Relaxed surfaces of TcRu3 (Pmm2)

Miller indices refer to the conventional cell with roughly a = 2.7 Å, b = 4.3 Å, c = 4.7 Å. A slab's termination, or an adsorbate's site, needn't be the most stable one. Unless it was free, the lattice is the bulk crystal's, which may come from another functional.

A (010) slab (12 Ru and 4 Tc atoms), relaxed in r2SCAN with the first 8 atoms held:
16
Lattice="2.7141 0 0 0 4.7002 0 0 0 29.4166" pbc="T T F"
Ru 0 1.572 11.499
Ru 1.357 3.913 11.499
Tc 0 0.02 13.639
Ru 1.357 2.329 13.639
Ru 0 1.572 15.778
Ru 1.357 3.913 15.778
Tc 0 0.02 17.918
Ru 1.357 2.329 17.918
Ru 0 1.554 7.304
Ru 1.357 3.931 7.313
Tc 0 0.015 9.332
Ru 1.357 2.331 9.332
Ru 0 1.564 20.087
Ru 1.357 3.915 20.081
Tc 0 0.005 22.105
Ru 1.357 2.334 22.137

A (001) slab (9 Ru and 3 Tc atoms), relaxed in r2SCAN with the first 4 atoms held:
12
Lattice="2.7141 0 0 0 4.279 0 0 0 26.957" pbc="T T F"
Ru 1.357 0 11.92
Ru 0 2.14 12.678
Tc 0 0 14.229
Ru 1.357 2.14 15.037
Ru 1.357 0 7.312
Ru 0 2.14 7.988
Tc 0 0 9.508
Ru 1.357 2.14 10.312
Ru 1.357 0 16.634
Ru 0 2.14 17.404
Tc 0 0 18.918
Ru 1.357 2.14 19.667

A (101) slab (21 Ru and 7 Tc atoms), relaxed in r2SCAN with the first 12 atoms held:
28
Lattice="4.279 0 0 0 5.4276 0 0 0 29.3389" pbc="T T F"
Ru 2.14 2.716 11.925
Ru 2.14 5.423 11.921
Tc 0 1.339 12.697
Ru 0 4.088 12.717
Ru 2.14 1.359 14.276
Ru 2.14 4.065 14.271
Tc 0 5.409 15.047
Ru 0 2.731 15.068
Ru 2.14 0.002 16.626
Ru 2.14 2.708 16.622
Ru 0 1.373 17.418
Tc 0 4.052 17.398
Ru 2.14 2.718 7.312
Ru 2.14 5.426 7.308
Ru 0 1.374 8.025
Tc 0 4.057 8.029
Ru 2.14 1.357 9.558
Ru 2.14 4.065 9.559
Tc 0 2.695 10.323
Ru 0 0.011 10.352
Ru 2.14 1.351 19.001
Ru 2.14 4.069 18.999
Ru 0 0.025 19.784
Tc 0 2.679 19.781
Ru 2.14 0.004 21.305
Ru 2.14 2.693 21.318
Tc 0 1.348 22.004
Ru 0 4.079 22.017

A (111) slab (21 Ru and 7 Tc atoms), relaxed in r2SCAN with the first 12 atoms held:
28
Lattice="5.0672 0 0 1.4538 5.2293 0 0 0 27.1544" pbc="T T F"
Tc 3.613 3.202 11.34
Ru 2.887 0.624 11.358
Ru 5.42 1.305 11.69
Ru 6.147 3.928 11.694
Tc 2.16 2.198 13.4
Ru 2.887 4.849 13.418
Ru 3.966 0.301 13.75
Ru 4.693 2.923 13.754
Tc 0.706 1.193 15.46
Ru 1.433 3.845 15.478
Ru 3.24 1.919 15.814
Ru 3.966 4.526 15.81
Ru 5.795 2.625 7.316
Tc 1.472 5.215 7.339
Ru 2.542 0.713 7.621
Ru 3.225 3.318 7.612
Ru 4.345 1.625 9.285
Tc 5.087 4.203 9.259
Ru 1.806 2.307 9.591
Ru 2.531 4.93 9.598
Tc 4.313 0.185 17.579
Ru 5.046 2.845 17.58
Ru 1.775 0.913 17.883
Ru 2.506 3.526 17.882
Tc 4.306 4.423 19.54
Ru 3.634 1.822 19.552
Ru 1.055 2.538 19.83
Ru 1.767 5.121 19.846
